Relaxed structures from a DFT study of the midpoint of the slip by 1/3[1-100] on (0001) in a random hcp Ru0.833Mo0.167 alloy

They can include metastable forms and reference structures, such as a clean host or a free molecule. Learned potentials proposed many of the starting structures, and made any amorphous part.

The alloy (Mo12Ru60), relaxed in r2SCAN with the slip held at 50% of its length:
72
Lattice="8.1755 -4.7201 0 0 9.4403 0 -0.6813 -0.3933 13.0094" pbc="T T T"
Mo 0.702 0.441 1.186
Ru 6.154 0.394 1.243
Mo 7.477 2.696 1.224
Ru 4.755 2.766 1.233
Ru 3.406 5.145 1.238
Ru 6.158 5.147 1.227
Ru 4.781 -2.005 1.296
Ru 7.45 -1.925 1.3
Ru 3.393 0.414 1.285
Ru 1.959 2.722 1.254
Ru 0.694 5.08 1.266
Ru 2.061 7.437 1.256
Mo 3.385 3.505 3.257
Ru 7.513 -3.533 3.376
Ru 3.386 -1.194 3.368
Ru 6.125 -1.18 3.394
Ru 2.055 1.176 3.421
Ru 4.775 1.178 3.371
Ru 7.501 1.188 3.378
Ru 0.658 3.543 3.386
Ru 6.149 3.539 3.36
Ru 2.028 5.906 3.356
Mo 4.796 5.884 3.361
Ru 0.689 8.266 3.364
Ru 4.768 -1.952 5.52
Ru 7.5 -1.969 5.519
Ru 0.667 0.404 5.509
Ru 3.401 0.389 5.506
Ru 6.137 0.398 5.516
Mo 4.797 2.744 5.53
Ru 7.493 2.741 5.485
Ru 2.032 2.763 5.526
Ru 0.669 5.106 5.507
Ru 6.148 5.114 5.544
Ru 2.054 7.466 5.533
Mo 3.392 5.155 5.599
Mo 2.024 1.201 7.64
Ru 7.507 -3.529 7.691
Ru 3.415 -1.208 7.674
Ru 6.141 -1.196 7.689
Mo 4.807 1.171 7.742
Ru 7.494 1.191 7.693
Ru 0.671 3.539 7.692
Ru 3.405 3.539 7.696
Ru 6.167 3.538 7.69
Ru 2.036 5.901 7.691
Ru 4.775 5.916 7.678
Ru 0.676 8.255 7.67
Ru 4.762 -1.96 9.84
Ru 7.506 -1.966 9.83
Ru 3.39 0.382 9.843
Ru 7.471 2.737 9.829
Ru 4.775 2.766 9.818
Ru 0.67 5.099 9.815
Ru 3.413 5.128 9.821
Ru 6.117 5.103 9.821
Mo 2.059 7.464 9.789
Mo 0.672 0.408 9.917
Ru 6.141 0.381 9.856
Ru 2.037 2.755 9.851
Ru 6.143 -1.212 11.939
Ru 7.532 1.174 11.939
Ru 0.685 3.531 11.94
Ru 3.371 3.571 11.943
Ru 2.065 5.929 11.909
Ru 4.761 5.874 11.928
Ru 7.441 -3.491 11.968
Ru 2.059 1.229 11.963
Mo 4.793 1.218 11.951
Ru 6.128 3.527 11.955
Ru 0.672 8.236 11.957
Mo 3.425 -1.224 12.101

The alloy (Mo12Ru60), relaxed in r2SCAN with the slip held at 50% of its length:
72
Lattice="8.1755 -4.7201 0 0 9.4403 0 0 -0.7867 13.0182" pbc="T T T"
Ru 6.816 -3.941 1.031
Ru 2.661 3.159 1.016
Ru 5.469 3.19 1.013
Ru 2.755 -1.618 1.118
Ru 5.426 -1.615 1.103
Mo 1.39 0.826 1.106
Ru 6.793 0.799 1.093
Mo 8.111 3.102 1.145
Ru 0.014 3.168 1.079
Ru 1.363 5.49 1.064
Ru 4.082 5.498 1.085
Ru 4.112 0.816 1.152
Mo 4.032 3.018 3.17
Mo 5.501 5.529 3.318
Ru 8.172 -3.909 3.416
Ru 4.075 -1.558 3.405
Ru 6.836 -1.579 3.409
Ru 1.346 3.171 3.41
Ru 6.791 3.155 3.432
Ru 0.033 5.528 3.383
Ru 2.716 5.515 3.404
Ru 1.359 7.871 3.393
Ru 2.75 0.772 3.47
Ru 5.45 0.768 3.45
Ru 5.456 -2.346 5.529
Ru 1.34 -0.002 5.528
Ru 4.077 -0.005 5.538
Ru 6.832 0.001 5.525
Ru 8.173 2.339 5.514
Ru 0.003 2.36 5.508
Ru 2.729 2.377 5.507
Mo 5.465 2.356 5.509
Ru 1.357 4.711 5.501
Ru 6.809 4.725 5.522
Mo 4.085 4.767 5.542
Ru 2.735 7.077 5.519
Ru 6.823 -1.592 7.646
Mo 2.702 0.815 7.615
Ru 0.004 5.516 7.65
Ru 5.446 5.517 7.649
Ru 1.358 7.859 7.636
Ru 4.1 -1.605 7.671
Ru 0.008 0.795 7.674
Mo 5.5 0.784 7.746
Ru 1.352 3.145 7.66
Ru 4.082 3.156 7.687
Ru 6.84 3.151 7.67
Ru 2.728 5.497 7.671
Ru 8.17 -2.357 9.832
Ru 4.08 -0.013 9.828
Ru 6.836 -0.017 9.838
Ru 8.156 2.34 9.84
Ru 2.709 2.368 9.844
Ru 5.453 2.379 9.812
Ru 1.353 4.709 9.832
Ru 4.096 4.735 9.835
Ru 6.804 4.724 9.834
Mo 2.736 7.045 9.756
Ru 5.45 -2.355 9.852
Mo 1.347 0.018 9.903
Ru 1.34 3.146 11.946
Ru 6.84 3.154 11.948
Ru 6.803 -1.581 11.994
Ru 0.001 0.809 11.993
Ru 2.732 0.803 11.975
Mo 5.491 0.814 11.995
Ru 4.071 3.157 11.953
Ru 0.011 5.508 11.964
Ru 2.733 5.515 11.984
Ru 5.443 5.495 11.962
Ru 1.363 7.848 11.993
Mo 4.073 -1.588 12.073

The alloy (Mo12Ru60), relaxed in r2SCAN with the slip held at 50% of its length:
72
Lattice="8.1755 -4.7201 0 0 9.4403 0 0.6813 -0.3933 13.0035" pbc="T T T"
Ru 5.444 -1.575 1.097
Ru 8.166 -1.559 1.129
Mo 1.367 0.802 1.115
Ru 4.096 0.79 1.11
Ru 6.821 0.788 1.1
Ru 2.703 3.149 1.103
Ru 5.426 3.145 1.089
Ru 1.379 5.503 1.131
Ru 4.1 5.515 1.115
Ru 6.81 5.506 1.091
Ru 2.725 7.842 1.137
Mo 8.128 3.127 1.156
Mo 5.5 -3.069 3.223
Ru 8.193 -3.144 3.235
Ru 4.075 -0.791 3.187
Ru 6.809 -0.777 3.236
Ru 5.46 1.557 3.188
Ru 8.198 1.57 3.239
Ru 1.347 3.909 3.235
Mo 4.024 3.891 3.224
Ru 1.361 8.636 3.242
Ru 2.752 1.533 3.258
Ru 6.767 3.986 3.271
Ru 2.751 6.258 3.262
Mo 6.19 2.706 5.444
Ru 3.433 -1.956 5.544
Ru 1.998 0.418 5.533
Ru 4.755 0.365 5.505
Ru 2.012 5.101 5.541
Mo 4.784 5.14 5.534
Ru 0.68 7.465 5.541
Ru 7.486 -4.296 5.554
Ru 6.157 -1.913 5.585
Ru 7.494 0.396 5.576
Ru 3.372 2.737 5.552
Ru 0.697 2.755 5.554
Mo 3.394 1.193 7.585
Ru 7.51 3.541 7.65
Ru 2.052 -1.178 7.66
Ru 4.775 -1.197 7.651
Ru 7.503 -1.198 7.664
Ru 0.69 1.186 7.68
Mo 6.165 1.181 7.696
Ru 2.04 3.545 7.658
Ru 4.769 3.543 7.659
Ru 0.69 5.913 7.667
Ru 3.405 5.895 7.664
Ru 6.125 5.894 7.656
Mo 3.412 7.438 9.747
Ru 6.137 -1.965 9.81
Ru 4.763 0.382 9.816
Ru 7.513 0.38 9.802
Ru 0.692 2.759 9.797
Ru 3.398 2.765 9.818
Ru 6.129 2.776 9.784
Ru 2.041 5.094 9.8
Ru 4.773 5.122 9.797
Ru 7.484 5.114 9.8
Ru 0.649 7.454 9.812
Mo 2.021 0.417 9.88
Ru 3.411 1.205 11.944
Ru 7.499 3.549 11.948
Mo 4.753 -1.205 12.02
Ru 7.509 -1.181 11.967
Ru 0.668 1.21 11.994
Mo 6.171 1.213 11.951
Ru 2.03 3.534 11.982
Ru 4.754 3.545 11.988
Ru 0.707 5.9 11.967
Ru 3.404 5.904 11.983
Ru 6.139 5.886 11.963
Ru 2.031 8.24 11.966

The alloy (Mo12Ru60), relaxed in r2SCAN with the slip held at 50% of its length:
72
Lattice="8.1755 -4.7201 0 0 9.4403 0 -0.6813 0.3933 13.0102" pbc="T T T"
Ru 6.808 -3.929 1.101
Ru 5.446 -1.584 1.096
Mo 1.372 0.815 1.08
Ru 4.105 0.782 1.13
Ru 6.816 0.787 1.12
Ru 5.427 3.139 1.11
Ru -0.007 3.17 1.123
Ru 2.697 3.153 1.08
Ru 1.376 5.495 1.116
Ru 4.088 5.528 1.107
Mo -0.048 7.832 1.108
Ru 2.736 7.844 1.108
Ru 1.367 -0.782 3.207
Ru 4.081 -0.797 3.239
Ru 0.009 1.591 3.238
Ru 5.448 1.573 3.25
Mo 4.07 3.921 3.2
Ru 2.709 6.297 3.237
Ru 6.81 -0.791 3.28
Ru 2.745 1.574 3.259
Ru 1.346 3.937 3.253
Ru 6.823 3.92 3.275
Ru 0.004 6.28 3.26
Mo 5.473 6.278 3.29
Ru 1.343 0.786 5.297
Ru 2.754 3.155 5.327
Ru 0.035 7.833 5.323
Ru 6.851 -3.923 5.398
Ru 2.72 -1.561 5.352
Ru 5.433 -1.545 5.375
Ru 4.048 0.782 5.367
Ru 6.776 0.801 5.391
Ru 0.009 3.129 5.381
Ru 1.337 5.463 5.352
Mo 5.552 3.142 5.463
Mo 4.026 5.577 5.547
Mo 1.976 2.004 7.529
Ru 2.059 6.659 7.646
Ru 7.492 -2.75 7.736
Ru 4.81 -2.72 7.726
Ru 3.444 -0.46 7.652
Ru 6.161 -0.423 7.686
Mo 4.763 1.94 7.723
Ru 7.501 2.014 7.669
Ru 0.678 4.341 7.698
Ru 3.422 4.28 7.703
Ru 6.167 4.398 7.736
Ru 0.648 9.035 7.663
Mo 2.057 8.231 9.694
Ru 4.77 -1.17 9.824
Ru 7.505 -1.169 9.819
Mo 0.671 1.198 9.843
Ru 3.397 1.167 9.779
Ru 6.148 1.169 9.813
Ru 2.03 3.539 9.803
Ru 4.759 3.543 9.809
Ru 7.47 3.52 9.802
Ru 0.679 5.901 9.796
Ru 3.411 5.906 9.818
Ru 6.117 5.901 9.836
Ru 6.142 -0.393 11.947
Ru 2.057 1.988 11.942
Mo 4.805 1.989 11.933
Ru 7.514 1.96 11.948
Ru 0.673 4.324 11.943
Ru 6.135 4.334 11.947
Ru 2.041 6.697 11.93
Ru 0.668 9.032 11.941
Ru 7.481 -2.726 11.956
Mo 3.396 -0.413 12.012
Ru 3.389 4.332 11.962
Ru 4.773 6.676 11.959

The alloy (Mo12Ru60), relaxed in r2SCAN with the slip held at 50% of its length:
72
Lattice="8.1755 -4.7201 0 0 9.4403 0 0 0.7867 13.0114" pbc="T T T"
Ru 5.444 -1.567 1.07
Ru 8.167 -1.56 1.091
Mo 1.369 0.809 1.057
Ru 4.096 0.782 1.114
Ru 6.822 0.785 1.078
Ru 2.696 3.148 1.053
Ru 5.43 3.135 1.088
Mo 8.144 3.118 1.095
Ru 1.378 5.497 1.081
Ru 4.083 5.527 1.083
Ru 6.81 5.507 1.061
Ru 2.729 7.852 1.103
Ru 4.07 -0.797 3.228
Ru 5.455 1.565 3.23
Mo 4.061 3.908 3.159
Ru 0.014 6.294 3.249
Mo 5.487 6.305 3.221
Ru 6.822 -0.789 3.278
Ru 0.009 1.585 3.251
Ru 2.735 1.574 3.278
Ru 1.336 3.931 3.252
Ru 6.819 3.919 3.26
Ru 2.713 6.298 3.263
Ru 1.364 8.648 3.275
Ru 5.45 -1.568 5.366
Ru 1.354 0.798 5.375
Ru 4.083 0.801 5.395
Ru 6.816 0.797 5.402
Ru 0.017 3.141 5.4
Mo 5.452 3.127 5.415
Ru 8.166 3.126 5.377
Ru 2.721 3.155 5.382
Ru 1.371 5.501 5.402
Ru 6.819 5.509 5.404
Ru 2.735 7.86 5.409
Mo 4.076 5.553 5.494
Ru 8.167 -3.137 7.503
Ru 4.136 -0.763 7.486
Ru 6.816 -0.801 7.48
Mo 2.706 1.569 7.507
Ru 1.366 3.938 7.502
Ru 4.065 3.909 7.519
Ru 6.831 3.927 7.494
Ru 0.007 6.298 7.51
Ru 5.461 6.316 7.519
Ru 1.31 8.682 7.497
Ru 2.709 6.291 7.575
Mo 5.545 1.528 7.656
Mo 2.723 -0.86 9.631
Ru 6.782 -3.149 9.838
Ru 5.48 -0.786 9.832
Ru 8.162 -0.785 9.815
Ru 2.713 3.948 9.82
Ru 5.464 3.929 9.787
Ru 8.142 3.918 9.841
Ru 4.08 1.546 9.868
Mo 1.325 1.633 9.87
Ru 6.854 1.581 9.879
Ru 1.349 6.286 9.872
Ru 4.114 6.313 9.852
Ru 8.171 -2.335 11.949
Ru 1.373 -0.011 11.932
Ru 2.729 2.383 11.944
Mo 5.474 2.39 11.933
Ru 4.078 4.723 11.944
Ru 6.812 4.722 11.93
Ru 5.458 -2.371 11.958
Mo 4.062 -0.037 11.954
Ru 6.819 -0.008 11.951
Ru 1.35 4.714 11.95
Ru 0.022 7.096 11.968
Ru 2.726 7.093 11.958

The alloy (Mo12Ru60), relaxed in r2SCAN with the slip held at 50% of its length:
72
Lattice="8.1755 -4.7201 0 0 9.4403 0 0.6813 0.3933 13.0055" pbc="T T T"
Mo 8.133 3.11 1.047
Ru 5.426 -1.569 1.067
Ru 8.177 -1.559 1.11
Mo 1.382 0.807 1.064
Ru 4.093 0.783 1.083
Ru 6.811 0.793 1.069
Ru 2.705 3.144 1.06
Ru 5.434 3.134 1.089
Ru 1.364 5.504 1.079
Ru 4.09 5.53 1.096
Ru 6.813 5.493 1.076
Ru 2.74 7.863 1.113
Ru 8.185 -3.131 3.23
Ru 4.071 -0.799 3.202
Ru 6.815 -0.794 3.23
Ru 5.451 1.558 3.216
Ru 8.189 1.575 3.225
Ru 1.337 3.937 3.219
Mo 4.064 3.904 3.151
Ru 6.829 3.92 3.247
Ru 2.702 6.301 3.228
Mo 5.488 6.306 3.208
Ru 1.367 8.647 3.238
Ru 2.738 1.576 3.27
Ru 5.446 -1.551 5.395
Ru 8.183 -1.573 5.397
Ru 1.353 0.799 5.365
Ru 4.083 0.783 5.378
Ru 6.82 0.794 5.392
Ru 2.7 3.149 5.398
Mo 5.476 3.133 5.397
Ru 8.178 3.133 5.372
Ru 1.348 5.496 5.406
Mo 4.076 5.542 5.441
Ru 6.827 5.511 5.428
Ru 2.744 7.864 5.419
Ru 8.196 -3.14 7.539
Ru 4.083 -0.808 7.532
Ru 6.821 -0.792 7.532
Mo 2.716 1.577 7.508
Ru 8.173 1.586 7.538
Ru 1.349 3.929 7.533
Ru 4.09 3.93 7.542
Ru 6.84 3.931 7.535
Ru 5.447 6.303 7.524
Ru 1.372 8.658 7.525
Mo 5.487 1.563 7.624
Ru 2.72 6.299 7.554
Ru 5.478 -1.584 9.641
Ru 8.173 -1.562 9.634
Ru 2.712 3.154 9.643
Ru 8.208 3.15 9.648
Ru 1.361 5.475 9.635
Ru 4.106 5.512 9.639
Ru 6.806 5.523 9.634
Ru 4.033 0.776 9.678
Ru 6.85 0.761 9.689
Ru 5.442 3.178 9.65
Mo 2.72 7.803 9.677
Mo 1.298 0.83 9.816
Mo 4.778 -0.431 11.922
Ru 3.394 2.015 11.946
Mo 6.168 2.015 11.913
Ru 7.47 4.324 11.913
Ru 0.684 6.671 11.943
Ru 6.147 -2.799 11.99
Ru 2.061 -0.402 12.003
Ru 7.512 -0.432 11.994
Ru 0.661 2.026 12.016
Ru 2.029 4.307 11.972
Ru 4.739 4.356 11.999
Ru 3.431 6.71 11.977

The alloy (Mo12Ru60), relaxed in r2SCAN with the slip held at 50% of its length:
72
Lattice="8.1758 -4.7203 0 0 9.4406 0 -0.6813 -0.3934 13.0026" pbc="T T T"
Mo 1.908 7.473 1.149
Ru 4.808 -1.968 1.227
Mo 3.448 5.073 1.218
Ru 7.505 -1.982 1.264
Ru 0.691 0.419 1.271
Ru 3.379 0.436 1.277
Ru 6.136 0.407 1.252
Ru 2.063 2.747 1.288
Ru 7.463 2.741 1.272
Ru 4.76 2.754 1.255
Ru 0.669 5.128 1.279
Ru 6.167 5.119 1.275
Mo 3.411 -1.234 3.29
Ru 7.499 -3.534 3.4
Ru 6.142 -1.17 3.364
Ru 2.03 1.169 3.398
Mo 4.797 1.191 3.377
Ru 7.509 1.194 3.379
Ru 0.684 3.541 3.366
Ru 3.395 3.537 3.392
Ru 6.119 3.546 3.371
Ru 2.066 5.891 3.37
Ru 4.764 5.901 3.367
Ru 0.657 8.287 3.36
Ru 7.485 -1.959 5.486
Ru 0.674 0.403 5.542
Ru 3.409 0.411 5.525
Ru 6.139 0.395 5.533
Ru 7.484 2.744 5.505
Ru 2.036 2.76 5.524
Ru 4.772 2.756 5.529
Ru 0.659 5.103 5.52
Ru 3.407 5.117 5.504
Ru 6.135 5.093 5.517
Mo 2.005 7.479 5.491
Mo 4.802 -1.97 5.561
Mo 3.433 3.506 7.649
Ru 7.476 -3.535 7.671
Ru 3.414 -1.168 7.699
Ru 6.148 -1.183 7.728
Ru 2.038 1.172 7.678
Ru 4.765 1.169 7.66
Ru 7.493 1.193 7.706
Ru 0.672 3.53 7.667
Ru 6.163 3.546 7.698
Mo 2.012 5.895 7.718
Ru 4.796 5.902 7.68
Ru 0.683 8.259 7.673
Ru 4.767 -1.963 9.83
Ru 7.488 -1.981 9.827
Mo 0.675 0.385 9.839
Ru 3.428 0.4 9.839
Ru 6.121 0.385 9.84
Ru 4.793 2.739 9.817
Ru 7.494 2.752 9.829
Ru 0.66 5.099 9.84
Ru 3.409 5.12 9.837
Ru 6.123 5.104 9.833
Ru 2.062 7.465 9.813
Mo 2.043 2.8 9.869
Ru 7.484 -3.586 11.941
Ru 2.022 1.221 11.939
Ru 4.744 1.194 11.948
Ru 3.468 3.525 11.912
Ru 6.127 3.543 11.949
Ru 2.058 5.877 11.912
Ru 4.795 5.868 11.94
Ru 0.693 8.299 11.921
Mo 3.358 -1.153 11.995
Mo 6.198 -1.167 11.992
Ru 7.502 1.193 11.951
Ru 0.643 3.526 12.003

The alloy (Mo12Ru60), relaxed in r2SCAN with the slip held at 50% of its length:
72
Lattice="8.1758 -4.7203 0 0 9.4406 0 0 -0.7867 13.0012" pbc="T T T"
Ru 6.826 -3.939 1.071
Ru 5.509 -1.572 1.083
Ru 8.174 -1.562 1.098
Ru 1.378 0.778 1.082
Ru 4.073 0.777 1.116
Ru 6.855 0.773 1.073
Ru 8.121 3.148 1.061
Ru 2.721 3.154 1.064
Ru 5.455 3.172 1.099
Ru 1.311 5.505 1.063
Mo 4.129 5.478 1.102
Mo 2.619 -1.525 1.201
Mo 4.123 -1.659 3.276
Ru 8.168 -3.906 3.398
Ru 6.868 -1.54 3.404
Ru 2.697 0.79 3.426
Mo 5.471 0.823 3.368
Ru 1.361 3.111 3.401
Ru 4.049 3.148 3.405
Ru 6.834 3.11 3.42
Ru 0.034 5.519 3.422
Ru 2.715 5.535 3.37
Ru 5.485 5.49 3.398
Ru 1.271 7.9 3.425
Mo 5.469 -2.364 5.518
Ru 8.169 -2.362 5.507
Ru 1.362 0.022 5.53
Ru 4.095 0.016 5.513
Ru 6.803 0.013 5.522
Ru 8.164 2.342 5.525
Ru 2.727 2.36 5.521
Ru 5.443 2.361 5.519
Ru 1.349 4.709 5.514
Ru 4.079 4.727 5.5
Ru 6.821 4.697 5.526
Mo 2.702 7.09 5.473
Ru 8.163 -3.934 7.641
Ru 5.441 0.78 7.633
Ru 1.355 3.139 7.639
Mo 4.12 3.12 7.616
Ru 1.367 7.86 7.643
Ru 4.092 -1.555 7.695
Ru 6.831 -1.572 7.688
Ru 2.723 0.768 7.672
Ru 8.171 0.797 7.667
Ru 6.835 3.154 7.671
Mo 2.695 5.502 7.698
Ru 5.476 5.506 7.652
Ru 5.456 -2.362 9.781
Mo 1.333 -0.025 9.838
Ru 4.118 0.007 9.848
Ru 6.804 0.004 9.837
Ru 0.004 2.355 9.812
Mo 2.722 2.39 9.847
Ru 5.475 2.356 9.841
Ru 8.173 2.358 9.825
Ru 1.343 4.722 9.818
Ru 6.805 4.711 9.826
Ru 2.744 7.067 9.83
Ru 4.088 4.72 9.855
Ru 8.165 -3.939 11.967
Mo 4.077 -1.57 11.969
Mo 6.846 -1.558 11.969
Ru 2.713 0.786 11.974
Ru 5.449 0.797 11.98
Ru 4.094 3.14 11.956
Ru 1.361 3.152 11.987
Ru 6.8 3.165 11.981
Ru 0.016 5.526 11.972
Ru 2.732 5.484 11.959
Ru 5.456 5.494 11.972
Ru 1.381 7.865 11.983

The alloy (Mo12Ru60), relaxed in r2SCAN with the slip held at 50% of its length:
72
Lattice="8.1758 -4.7203 0 0 9.4406 0 0.6813 -0.3934 12.9992" pbc="T T T"
Ru 6.822 -3.935 1.105
Ru 5.461 -1.559 1.123
Ru 8.173 -1.583 1.133
Ru 1.375 0.788 1.121
Ru 4.096 0.8 1.131
Ru 6.803 0.775 1.098
Ru 2.717 3.147 1.114
Ru 5.451 3.15 1.092
Ru 8.14 3.143 1.131
Ru 1.337 5.503 1.097
Mo 4.119 5.518 1.112
Mo 2.68 7.881 1.161
Ru 8.193 -3.154 3.23
Ru 6.833 -0.767 3.219
Ru 8.201 1.583 3.228
Ru 1.354 3.926 3.217
Ru 4.086 3.91 3.223
Ru 6.788 3.956 3.208
Ru 2.715 6.213 3.215
Ru 5.434 6.279 3.248
Mo 4.071 -0.763 3.264
Ru 2.724 1.567 3.252
Mo 5.515 1.65 3.254
Ru 1.336 8.641 3.258
Mo 3.378 7.457 5.445
Mo 6.183 -1.983 5.512
Ru 4.788 0.435 5.532
Ru 0.654 2.772 5.515
Ru 3.408 2.774 5.546
Ru 4.725 5.099 5.517
Ru 7.489 5.089 5.531
Ru 2.03 0.399 5.568
Ru 7.498 0.432 5.564
Ru 6.17 2.772 5.563
Ru 1.984 5.075 5.558
Ru 0.7 7.452 5.571
Ru 6.143 -3.544 7.641
Ru 0.666 1.184 7.649
Ru 3.409 1.167 7.638
Mo 4.796 3.5 7.609
Ru 2.061 -1.171 7.666
Ru 4.767 -1.176 7.664
Ru 7.499 -1.175 7.663
Ru 6.127 1.169 7.653
Ru 2.042 3.531 7.652
Ru 7.522 3.551 7.675
Ru 0.679 5.906 7.672
Mo 3.381 5.901 7.652
Ru 6.135 -1.97 9.761
Mo 2.018 0.37 9.8
Ru 4.796 0.403 9.819
Ru 7.488 0.395 9.808
Ru 0.682 2.745 9.775
Ru 6.154 2.745 9.793
Mo 3.402 2.788 9.834
Ru 2.022 5.108 9.796
Ru 4.77 5.118 9.845
Ru 7.486 5.107 9.789
Ru 0.689 7.473 9.806
Ru 3.423 7.463 9.817
Mo 4.759 -1.164 11.924
Ru 3.401 5.878 11.94
Ru 2.052 -1.185 11.999
Mo 7.536 -1.175 11.956
Ru 0.674 1.169 11.988
Ru 3.387 1.184 11.967
Ru 6.136 1.19 11.967
Ru 2.031 3.538 12.003
Ru 4.775 3.534 11.952
Ru 7.497 3.558 11.97
Ru 0.693 5.924 11.974
Ru 6.15 5.889 11.964

The alloy (Mo12Ru60), relaxed in r2SCAN with the slip held at 50% of its length:
72
Lattice="8.1758 -4.7203 0 0 9.4406 0 -0.6813 0.3934 13.0042" pbc="T T T"
Ru 5.466 -1.561 1.118
Ru 1.369 0.784 1.099
Ru 4.092 0.809 1.1
Ru 6.811 0.785 1.11
Ru 0.001 3.145 1.128
Ru 2.72 3.143 1.102
Ru 5.451 3.153 1.119
Ru 1.339 5.493 1.091
Mo 4.119 5.506 1.102
Ru 6.822 5.498 1.104
Ru -0.036 7.862 1.108
Mo 2.667 7.89 1.13
Ru 6.825 -0.774 3.247
Ru -0.006 1.576 3.233
Ru 2.713 1.571 3.245
Ru 1.368 3.932 3.215
Ru 6.806 3.917 3.249
Ru 0.026 6.308 3.248
Ru 1.323 8.675 3.243
Ru 5.455 -3.148 3.266
Mo 4.091 -0.823 3.258
Mo 5.476 1.58 3.313
Ru 4.072 3.932 3.254
Ru 2.751 6.294 3.255
Ru 0.004 3.149 5.319
Ru 2.681 3.128 5.338
Ru 1.333 5.45 5.336
Ru 6.833 5.464 5.337
Ru 1.337 0.831 5.357
Ru 4.067 0.842 5.391
Ru 6.837 0.804 5.366
Ru 5.433 3.17 5.418
Ru 4.081 5.554 5.353
Ru -0.031 7.818 5.368
Mo 2.713 7.872 5.416
Mo 5.544 -1.59 5.526
Mo 3.499 4.283 7.539
Ru 7.45 -2.731 7.648
Ru 0.728 9.012 7.614
Ru 3.458 -0.366 7.708
Ru 6.159 -0.367 7.75
Ru 2.057 1.928 7.675
Ru 4.763 1.965 7.704
Ru 7.449 1.982 7.712
Ru 0.665 4.304 7.659
Ru 6.175 4.368 7.705
Mo 1.949 6.676 7.665
Ru 4.74 6.674 7.737
Ru 2.071 -1.195 9.804
Ru 4.768 -1.18 9.805
Ru 7.5 -1.194 9.792
Mo 0.663 1.168 9.765
Ru 3.423 1.188 9.816
Ru 6.117 1.187 9.845
Ru 4.796 3.533 9.828
Ru 7.506 3.549 9.794
Mo 2.048 3.575 9.765
Ru 0.658 5.9 9.788
Ru 3.393 5.883 9.825
Ru 6.123 5.89 9.796
Ru 0.681 -0.391 11.939
Mo 3.389 -0.384 11.943
Mo 6.18 -0.385 11.926
Ru 7.513 1.99 11.946
Ru 3.406 4.321 11.936
Ru 6.137 4.34 11.939
Ru 2.04 6.664 11.919
Ru 7.492 -2.764 11.955
Ru 2.022 1.975 11.95
Ru 4.771 1.988 11.97
Ru 0.68 4.32 11.964
Ru 4.78 6.668 11.95

The alloy (Mo12Ru60), relaxed in r2SCAN with the slip held at 50% of its length:
72
Lattice="8.1758 -4.7203 0 0 9.4406 0 0 0.7867 13.0051" pbc="T T T"
Ru 5.472 -1.568 1.106
Ru 1.374 0.793 1.07
Ru 4.088 0.816 1.091
Ru 6.809 0.777 1.062
Ru 0.001 3.142 1.094
Ru 2.714 3.14 1.087
Ru 8.141 3.137 1.084
Ru 5.45 3.157 1.075
Ru 1.328 5.494 1.077
Mo 4.121 5.506 1.075
Ru 6.831 5.511 1.082
Mo 2.667 7.882 1.112
Mo 4.094 -0.806 3.174
Ru 6.836 -0.785 3.232
Ru 1.359 3.929 3.239
Ru 6.808 3.933 3.244
Ru 0.027 6.3 3.249
Ru 2.731 6.275 3.249
Ru 0.002 1.575 3.268
Ru 2.713 1.571 3.271
Mo 5.489 1.602 3.255
Ru 4.065 3.933 3.271
Ru 5.456 6.278 3.262
Ru 1.32 8.675 3.259
Ru 8.165 -1.572 5.375
Ru 1.361 0.801 5.407
Ru 4.085 0.81 5.396
Ru 6.817 0.788 5.366
Ru 2.726 3.158 5.396
Ru 5.437 3.157 5.402
Ru 1.363 5.502 5.412
Ru 4.079 5.514 5.392
Ru 6.818 5.487 5.406
Ru 0.001 7.849 5.402
Mo 2.689 7.875 5.378
Mo 5.464 -1.595 5.46
Ru 8.12 -3.118 7.512
Ru 4.092 -0.757 7.521
Ru 6.851 -0.78 7.516
Ru 2.722 1.578 7.517
Ru 5.445 1.572 7.472
Ru 1.337 3.929 7.48
Mo 4.148 3.87 7.539
Ru 6.842 3.925 7.499
Ru -0.001 6.296 7.487
Ru 5.494 6.275 7.522
Ru 1.35 8.62 7.513
Mo 2.692 6.318 7.632
Ru 2.747 -0.819 9.813
Ru 5.47 -0.804 9.781
Ru 8.172 -0.815 9.808
Mo 1.354 1.519 9.772
Ru 4.133 1.603 9.807
Ru 6.806 1.588 9.821
Mo 2.708 4.002 9.814
Ru 1.289 6.296 9.837
Ru 6.794 -3.15 9.871
Ru 5.517 3.939 9.86
Ru 8.142 3.973 9.852
Ru 4.109 6.254 9.851
Mo 4.071 0.023 11.876
Mo 6.84 0.013 11.903
Ru 0.01 2.349 11.947
Ru 2.708 2.36 11.937
Ru 5.448 2.367 11.939
Ru 1.36 4.713 11.941
Ru 2.733 7.054 11.937
Ru 5.455 -2.367 11.952
Ru 1.38 0.002 11.956
Ru 4.082 4.707 11.956
Ru 6.817 4.736 11.959
Ru 0.01 7.105 11.957
